Relaxed crystal structures

V3SeCl7 (P3m1), relaxed in r2SCAN+U+rVV10:
{"group": "P3m1", "cell": {"a": 7.03, "c": 5.828}, "sites": [["V", "3d", 0.1632, 0.8368, 0], ["Se", "1a", 0, 0, 0.2567], ["Cl", "1b", "1/3", "2/3", 0.7543], ["Cl", "3d", 0.4954, 0.5046, 0.2183], ["Cl", "3d", 0.8398, 0.1602, 0.7666]]}

V2SCl3 (C2/c), relaxed in r2SCAN+U+rVV10:
{"group": "C2/c", "cell": {"a": 6.788, "b": 12.229, "c": 5.707, "beta": 90.93}, "sites": [["V", "4a", 0, 0, 0], ["V", "4d", 0.25, 0.25, 0.5], ["S", "4e", 0, 0.8343, 0.25], ["Cl", "4e", 0, 0.3305, 0.25], ["Cl", "8f", 0.2559, 0.0812, 0.264]]}

CrVSCl3 (C2/c), relaxed in r2SCAN+U+rVV10:
{"group": "C2/c", "cell": {"a": 6.791, "b": 12.044, "c": 5.693, "beta": 91.63}, "sites": [["V", "4a", 0, 0, 0], ["Cr", "4d", 0.25, 0.25, 0.5], ["S", "4e", 0, 0.8336, 0.25], ["Cl", "4e", 0, 0.3294, 0.25], ["Cl", "8f", 0.2582, 0.0835, 0.2725]]}

CrVCl4 (C2/c), relaxed in r2SCAN+U+rVV10:
{"group": "C2/c", "cell": {"a": 7.26, "b": 12.283, "c": 6.089, "beta": 99.72}, "sites": [["V", "4a", 0, 0, 0], ["Cr", "4d", 0.25, 0.25, 0.5], ["Cl", "4e", 0, 0.8403, 0.25], ["Cl", "4e", 0, 0.3276, 0.25], ["Cl", "8f", 0.2414, 0.0773, 0.3]]}

CrVICl3 (C2/c), relaxed in r2SCAN+U+rVV10:
{"group": "C2/c", "cell": {"a": 8.138, "b": 12.281, "c": 6.566, "beta": 108.47}, "sites": [["V", "4a", 0, 0, 0], ["Cr", "4d", 0.25, 0.25, 0.5], ["I", "4e", 0, 0.8111, 0.25], ["Cl", "4e", 0, 0.3274, 0.25], ["Cl", "8f", 0.2186, 0.0693, 0.3367]]}

VCl3 (R-3c), relaxed in r2SCAN+U+rVV10:
{"group": "R-3c", "cell": {"a": 5.986, "c": 16.192}, "sites": [["V", "6b", 0, 0, 0], ["Cl", "18e", 0.3409, 0, 0.25]]}
